Relaxed structures: I41/amd WB(001) on Fm-3m ZrN(100)

1 cell of WB(001) on 1 of ZrN(100), with [100] along [011]; the film is strained by +3.7% and +3.7% in the plane and −2.5% along its normal. The learned potential PET-MAD placed the film on the substrate, for up to three pairs of terminations. DFT then relaxed up to 6 Å on each side of the interface, with the rest of the substrate held and the rest of the film rigid, and the same atoms of each slab alone.

The interface (6 B, 6 N, 6 W and 6 Zr atoms), relaxed in r2SCAN+rVV10:
24
Lattice="3.2387 0 0 0 3.2387 0 0 0 38.4" pbc="T T F"
N 0.004 0.001 6.924
Zr 1.621 1.62 7.127
N 1.621 1.619 9.279
Zr 3.238 3.237 9.312
N 0 0 11.588
Zr 1.619 1.619 11.588
Zr 0 0 13.878
N 1.619 1.619 13.878
Zr 1.62 1.62 16.122
N 0.001 0 16.181
Zr 0.001 0 18.451
N 1.621 1.62 18.495
B 0.002 0.001 20.712
W 1.621 1.62 20.722
W 0.002 0.002 22.789
B 1.621 1.621 23.41
B 0.002 1.621 24.461
W 1.622 0.002 25.137
W 0.003 1.621 26.871
B 1.621 0.003 27.526
B 1.619 1.622 28.622
W 0.003 0.003 29.216
W 1.616 1.621 31.004
B 3.237 0.004 31.462

The strained slab of I41/amd WB(001) alone (6 B and 6 W atoms), relaxed in r2SCAN+rVV10:
12
Lattice="3.2387 0 0 0 3.2387 0 0 0 24" pbc="T T F"
B 0.007 0.004 6.558
W 1.627 1.623 6.978
W 0.007 0.004 8.79
B 1.627 1.624 9.392
B 0.007 1.623 10.474
W 1.627 0.004 11.127
W 0.008 1.623 12.869
B 1.626 0.006 13.523
B 1.624 1.625 14.62
W 0.008 0.005 15.214
W 1.621 1.623 17.002
B 0.004 0.006 17.46
